Relaxed structures: Fm-3m DyH2(110) on Cm InGa3N4(010) [wurtzite (11-20)]

6 cells of DyH2(110) on 2 of InGa3N4(010), with [001] along [101]; the film is strained by +3.7% and +3.1% in the plane and −1.3% along its normal. The learned potential PET-MAD placed the film on the substrate, for up to three pairs of terminations. DFT then relaxed up to 6 Å on each side of the interface, with the rest of the substrate held and the rest of the film rigid, and the same atoms of each slab alone.

The interface (42 Dy, 84 Ga, 84 H, 28 In and 112 N atoms), relaxed in r2SCAN+rVV10:
350
Lattice="0.0513 10.6655 0 -11.3533 0 0 0 0 48" pbc="T T F"
N -10.36 0.773 6.862
N -4.683 0.773 6.862
In -8.589 5.261 7.015
In -2.912 5.261 7.015
N -10.483 6.091 7.02
N -4.807 6.091 7.02
N -8.458 3.227 7.075
N -2.781 3.227 7.075
N -8.556 8.745 7.204
N -2.88 8.745 7.204
Ga -10.171 2.551 7.317
Ga -4.495 2.551 7.317
Ga -8.717 10.587 7.286
Ga -3.04 10.587 7.286
Ga -10.195 7.874 7.367
Ga -4.518 7.874 7.367
In -5.723 0.019 8.537
In -0.046 0.019 8.537
Ga -5.654 5.362 8.604
Ga 0.023 5.362 8.604
N -7.429 6.105 8.566
N -1.753 6.105 8.566
N -7.704 0.702 8.679
N -2.027 0.702 8.679
Ga -7.537 2.658 8.654
Ga -1.86 2.658 8.654
N -5.66 3.348 8.666
N 0.016 3.348 8.666
Ga -7.525 8.039 8.674
Ga -1.849 8.039 8.674
N -5.664 8.57 8.732
N 0.013 8.57 8.732
N -10.336 0.766 10.247
N -4.659 0.766 10.247
Ga -8.561 0.013 10.32
Ga -2.885 0.013 10.32
Ga -10.383 2.702 10.333
Ga -4.706 2.702 10.333
N -8.482 3.216 10.31
N -2.806 3.216 10.31
In -8.471 5.346 10.264
In -2.795 5.346 10.264
N -10.496 5.998 10.287
N -4.82 5.998 10.287
Ga -10.376 7.957 10.343
Ga -4.699 7.957 10.343
N -8.503 8.668 10.327
N -2.826 8.668 10.327
In -11.351 0 11.926
In -5.675 0 11.926
N -7.682 0.67 11.926
N -2.005 0.67 11.926
Ga -7.573 2.625 11.926
Ga -1.897 2.625 11.926
N -5.691 3.346 11.926
N -0.014 3.346 11.926
Ga -5.679 5.354 11.926
Ga -0.003 5.354 11.926
N -7.439 6.117 11.926
N -1.763 6.117 11.926
Ga -7.538 8.043 11.926
Ga -1.861 8.043 11.926
N -11.31 8.541 11.926
N -5.633 8.541 11.926
Ga -8.543 0.021 13.557
Ga -2.867 0.021 13.557
N -10.303 0.784 13.557
N -4.627 0.784 13.557
Ga -10.402 2.711 13.557
Ga -4.725 2.711 13.557
N -8.497 3.208 13.557
N -2.821 3.208 13.557
In -8.487 5.333 13.557
In -2.811 5.333 13.557
N -10.494 6.002 13.557
N -4.818 6.002 13.557
Ga -10.386 7.957 13.557
Ga -4.709 7.957 13.557
N -8.504 8.679 13.557
N -2.827 8.679 13.557
In -11.351 0 15.189
In -5.675 0 15.189
N -7.682 0.67 15.189
N -2.005 0.67 15.189
Ga -7.573 2.625 15.189
Ga -1.897 2.625 15.189
N -5.691 3.346 15.189
N -0.014 3.346 15.189
Ga -5.679 5.354 15.189
Ga -0.003 5.354 15.189
N -7.439 6.117 15.189
N -1.763 6.117 15.189
Ga -7.538 8.043 15.189
Ga -1.861 8.043 15.189
N -11.31 8.541 15.189
N -5.633 8.541 15.189
Ga -8.543 0.021 16.821
Ga -2.867 0.021 16.821
N -10.303 0.784 16.821
N -4.627 0.784 16.821
Ga -10.402 2.711 16.821
Ga -4.725 2.711 16.821
N -8.497 3.208 16.821
N -2.821 3.208 16.821
In -8.487 5.333 16.821
In -2.811 5.333 16.821
N -10.494 6.002 16.821
N -4.818 6.002 16.821
Ga -10.386 7.957 16.821
Ga -4.709 7.957 16.821
N -8.504 8.679 16.821
N -2.827 8.679 16.821
In -11.351 0 18.453
In -5.675 0 18.453
N -7.682 0.67 18.453
N -2.005 0.67 18.453
Ga -7.573 2.625 18.453
Ga -1.897 2.625 18.453
N -5.691 3.346 18.453
N -0.014 3.346 18.453
Ga -5.679 5.354 18.453
Ga -0.003 5.354 18.453
N -7.439 6.117 18.453
N -1.763 6.117 18.453
Ga -7.538 8.043 18.453
Ga -1.861 8.043 18.453
N -11.31 8.541 18.453
N -5.633 8.541 18.453
Ga -8.543 0.021 20.084
Ga -2.867 0.021 20.084
N -10.303 0.784 20.084
N -4.627 0.784 20.084
Ga -10.402 2.711 20.084
Ga -4.725 2.711 20.084
N -8.497 3.208 20.084
N -2.821 3.208 20.084
In -8.487 5.333 20.084
In -2.811 5.333 20.084
N -10.494 6.002 20.084
N -4.818 6.002 20.084
Ga -10.386 7.957 20.084
Ga -4.709 7.957 20.084
N -8.504 8.679 20.084
N -2.827 8.679 20.084
In -11.351 0 21.716
In -5.675 0 21.716
N -7.682 0.67 21.716
N -2.005 0.67 21.716
Ga -7.573 2.625 21.716
Ga -1.897 2.625 21.716
N -5.691 3.346 21.716
N -0.014 3.346 21.716
Ga -5.679 5.354 21.716
Ga -0.003 5.354 21.716
N -7.439 6.117 21.716
N -1.763 6.117 21.716
Ga -7.538 8.043 21.716
Ga -1.861 8.043 21.716
N -11.31 8.541 21.716
N -5.633 8.541 21.716
Ga -8.543 0.021 23.348
Ga -2.867 0.021 23.348
N -10.303 0.784 23.348
N -4.627 0.784 23.348
Ga -10.402 2.711 23.348
Ga -4.725 2.711 23.348
N -8.497 3.208 23.348
N -2.821 3.208 23.348
In -8.487 5.333 23.348
In -2.811 5.333 23.348
N -10.494 6.002 23.348
N -4.818 6.002 23.348
Ga -10.386 7.957 23.348
Ga -4.709 7.957 23.348
N -8.504 8.679 23.348
N -2.827 8.679 23.348
Ga -7.564 2.628 24.928
Ga -1.861 2.62 24.861
N -5.696 3.334 24.948
Ga -1.822 8.037 24.863
Ga -7.518 8.051 24.931
N -5.63 8.568 24.939
N -7.665 0.679 24.984
N -2.008 0.678 24.984
N 0.004 3.336 24.965
Ga -5.686 5.348 25.006
Ga -0.004 5.352 24.984
N -7.456 6.117 25.023
N -1.788 6.108 25.042
N -11.287 8.557 24.964
In -11.325 0.032 25.071
In -5.633 0.035 25.084
N -2.896 3.295 26.394
N -2.852 8.748 26.445
N -8.489 3.278 26.518
Ga -4.701 7.962 26.539
Ga -10.348 2.683 26.616
Ga -4.732 2.678 26.564
N -10.469 6.021 26.604
Ga -10.315 7.985 26.594
N -8.456 8.728 26.552
Ga -8.494 0.093 26.68
Ga -2.838 0.08 26.703
N -4.883 6.013 26.67
N -4.644 0.747 26.83
N -10.296 0.753 26.755
In -8.441 5.39 26.76
In -2.88 5.38 26.755
Ga -1.707 2.567 27.598
Ga -1.648 8.009 27.633
Ga -7.366 2.685 27.971
Ga -7.323 8.082 28
N -0.108 3.392 28.109
Ga -0.072 5.293 28.118
N -1.798 0.832 28.19
N -5.591 3.349 28.152
N -11.302 8.51 28.19
N -5.494 8.519 28.17
N -7.72 0.828 28.307
N -1.74 6.252 28.332
Ga -5.697 5.307 28.478
N -7.597 6.22 28.51
In -11.055 10.584 28.64
In -5.596 10.615 28.688
H -8.031 3.48 29.326
H -7.925 8.886 29.389
H -10.658 5.808 29.773
H -2.729 8.75 30.002
Dy -4.645 2.382 30.108
H -2.737 3.511 30.068
Dy -4.648 7.542 30.093
Dy -8.851 1.749 30.199
Dy -8.803 7.161 30.229
Dy -0.99 2.098 30.278
Dy -0.963 7.378 30.266
H -10.412 3.275 30.421
H -2.963 1.154 30.549
H -2.913 6.451 30.637
H -10.464 8.447 30.628
H -6.732 1.751 31.009
H -6.729 7.078 31.119
H -10.565 1.558 31.649
H -8.548 3.372 31.898
H -4.846 3.54 31.935
H -8.516 8.751 31.907
H -4.826 8.815 31.899
Dy -2.944 10.176 31.939
H -8.594 0.561 32.011
H -1.126 0.649 31.999
H -4.814 0.872 31.959
H -1.061 3.486 32.002
Dy -2.932 4.825 32.006
Dy -6.656 4.885 31.981
H -8.639 5.928 31.994
H -0.977 5.987 31.989
H -4.796 6.128 31.98
H -1.087 8.829 31.984
Dy -10.511 10.06 32.025
Dy -6.594 10.242 31.981
Dy -10.49 4.701 32.06
H -6.719 0.845 33.731
H -6.72 3.443 33.71
H -6.692 6.165 33.728
H -6.7 8.781 33.711
H -2.909 8.755 33.744
H -10.518 0.78 33.825
H -2.951 0.813 33.758
Dy -8.634 2.117 33.829
Dy -4.792 2.134 33.817
Dy -1.071 2.097 33.812
H -10.505 3.379 33.796
H -2.932 3.408 33.773
H -10.49 6.135 33.794
H -2.92 6.17 33.776
Dy -8.635 7.428 33.806
Dy -1.012 7.427 33.794
Dy -4.765 7.475 33.807
H -10.481 8.73 33.803
H -8.627 0.761 35.568
H -4.843 0.761 35.568
H -1.058 0.761 35.568
H -8.612 3.463 35.568
H -4.828 3.463 35.568
H -1.043 3.463 35.568
Dy -10.499 4.778 35.568
Dy -6.715 4.778 35.568
Dy -2.93 4.778 35.568
H -8.602 6.094 35.568
H -4.817 6.094 35.568
H -1.033 6.094 35.568
H -8.587 8.796 35.568
H -4.802 8.796 35.568
H -1.018 8.796 35.568
Dy -10.474 10.111 35.568
Dy -6.689 10.111 35.568
Dy -2.905 10.111 35.568
H -10.517 0.779 37.383
H -6.732 0.779 37.383
H -2.948 0.779 37.383
Dy -8.618 2.111 37.369
Dy -4.834 2.111 37.369
Dy -1.049 2.111 37.369
H -10.507 3.447 37.379
H -6.722 3.447 37.379
H -2.938 3.447 37.379
H -10.491 6.112 37.383
H -6.707 6.112 37.383
H -2.922 6.112 37.383
Dy -8.592 7.444 37.369
Dy -4.808 7.444 37.369
Dy -1.024 7.444 37.369
H -10.481 8.78 37.379
H -6.696 8.78 37.379
H -2.912 8.78 37.379
H -8.627 0.728 39.188
H -4.843 0.728 39.188
H -1.059 0.728 39.188
H -8.606 3.499 39.192
H -4.822 3.499 39.192
H -1.037 3.499 39.192
H -8.602 6.061 39.188
H -4.817 6.061 39.188
H -1.033 6.061 39.188
H -8.581 8.832 39.192
H -4.796 8.832 39.192
H -1.012 8.832 39.192
Dy -10.494 4.778 39.264
Dy -6.709 4.778 39.264
Dy -2.925 4.778 39.264
Dy -10.468 10.111 39.264
Dy -6.684 10.111 39.264
Dy -2.899 10.111 39.264
Dy -8.608 2.11 40.806
Dy -4.824 2.11 40.806
Dy -1.039 2.11 40.806
Dy -8.583 7.442 40.806
Dy -4.798 7.442 40.806
Dy -1.014 7.442 40.806
H -10.504 0.887 41.111
H -6.719 0.887 41.111
H -2.935 0.887 41.111
H -10.503 3.338 41.115
H -6.718 3.338 41.115
H -2.934 3.338 41.115
H -10.478 6.22 41.111
H -6.693 6.22 41.111
H -2.909 6.22 41.111
H -10.477 8.671 41.115
H -6.693 8.671 41.115
H -2.908 8.671 41.115

The strained slab of Fm-3m DyH2(110) alone (42 Dy and 84 H atoms), relaxed in r2SCAN+rVV10:
126
Lattice="0.0513 10.6655 0 -11.3533 0 0 0 0 25.6" pbc="T T F"
H -10.573 0.929 7.354
H -6.789 0.929 7.354
H -3.005 0.929 7.354
H -10.57 3.412 7.353
H -6.785 3.412 7.353
H -3.001 3.412 7.353
H -10.548 6.262 7.354
H -6.763 6.262 7.354
H -2.979 6.262 7.354
H -10.544 8.745 7.353
H -6.76 8.745 7.353
H -2.975 8.745 7.353
Dy -8.679 2.17 7.613
Dy -4.895 2.17 7.613
Dy -1.11 2.17 7.613
Dy -8.654 7.503 7.613
Dy -4.869 7.503 7.613
Dy -1.085 7.503 7.613
H -8.689 0.768 9.204
H -4.905 0.768 9.204
H -1.121 0.768 9.204
H -8.671 3.573 9.204
H -4.887 3.573 9.204
H -1.103 3.573 9.204
Dy -10.559 4.837 9.179
Dy -6.775 4.837 9.179
Dy -2.991 4.837 9.179
H -8.664 6.101 9.204
H -4.879 6.101 9.204
H -1.095 6.101 9.204
H -8.646 8.906 9.204
H -4.861 8.906 9.204
H -1.077 8.906 9.204
Dy -10.534 10.17 9.179
Dy -6.749 10.17 9.179
Dy -2.965 10.17 9.179
H -10.578 0.848 11.014
H -6.793 0.848 11.014
H -3.009 0.848 11.014
Dy -8.682 2.171 11.01
Dy -4.898 2.171 11.01
Dy -1.113 2.171 11.01
H -10.571 3.494 11.014
H -6.786 3.494 11.014
H -3.002 3.494 11.014
H -10.552 6.18 11.014
H -6.767 6.18 11.014
H -2.983 6.18 11.014
Dy -8.656 7.503 11.01
Dy -4.872 7.503 11.01
Dy -1.088 7.503 11.01
H -10.545 8.826 11.014
H -6.761 8.826 11.014
H -2.976 8.826 11.014
H -8.691 0.82 12.801
H -4.906 0.82 12.801
H -1.122 0.82 12.801
H -8.676 3.522 12.801
H -4.891 3.522 12.801
H -1.107 3.522 12.801
Dy -10.563 4.837 12.801
Dy -6.778 4.837 12.801
Dy -2.994 4.837 12.801
H -8.665 6.152 12.801
H -4.88 6.152 12.801
H -1.096 6.152 12.801
H -8.65 8.854 12.801
H -4.865 8.854 12.801
H -1.081 8.854 12.801
Dy -10.537 10.17 12.801
Dy -6.753 10.17 12.801
Dy -2.968 10.17 12.801
H -10.58 0.838 14.616
H -6.796 0.838 14.616
H -3.011 0.838 14.616
Dy -8.681 2.169 14.603
Dy -4.897 2.169 14.603
Dy -1.113 2.169 14.603
H -10.57 3.506 14.612
H -6.785 3.506 14.612
H -3.001 3.506 14.612
H -10.554 6.17 14.616
H -6.77 6.17 14.616
H -2.986 6.17 14.616
Dy -8.656 7.502 14.603
Dy -4.871 7.502 14.603
Dy -1.087 7.502 14.603
H -10.544 8.838 14.612
H -6.76 8.838 14.612
H -2.975 8.838 14.612
H -8.691 0.787 16.421
H -4.906 0.787 16.421
H -1.122 0.787 16.421
H -8.669 3.558 16.426
H -4.885 3.558 16.426
H -1.101 3.558 16.426
H -8.665 6.12 16.421
H -4.881 6.12 16.421
H -1.096 6.12 16.421
H -8.644 8.89 16.426
H -4.859 8.89 16.426
H -1.075 8.89 16.426
Dy -10.557 4.836 16.497
Dy -6.773 4.836 16.497
Dy -2.988 4.836 16.497
Dy -10.531 10.169 16.497
Dy -6.747 10.169 16.497
Dy -2.963 10.169 16.497
Dy -8.672 2.168 18.039
Dy -4.887 2.168 18.039
Dy -1.103 2.168 18.039
Dy -8.646 7.501 18.039
Dy -4.862 7.501 18.039
Dy -1.077 7.501 18.039
H -10.567 0.945 18.345
H -6.782 0.945 18.345
H -2.998 0.945 18.345
H -10.566 3.397 18.348
H -6.782 3.397 18.348
H -2.997 3.397 18.348
H -10.541 6.278 18.345
H -6.757 6.278 18.345
H -2.972 6.278 18.345
H -10.54 8.729 18.348
H -6.756 8.729 18.348
H -2.971 8.729 18.348
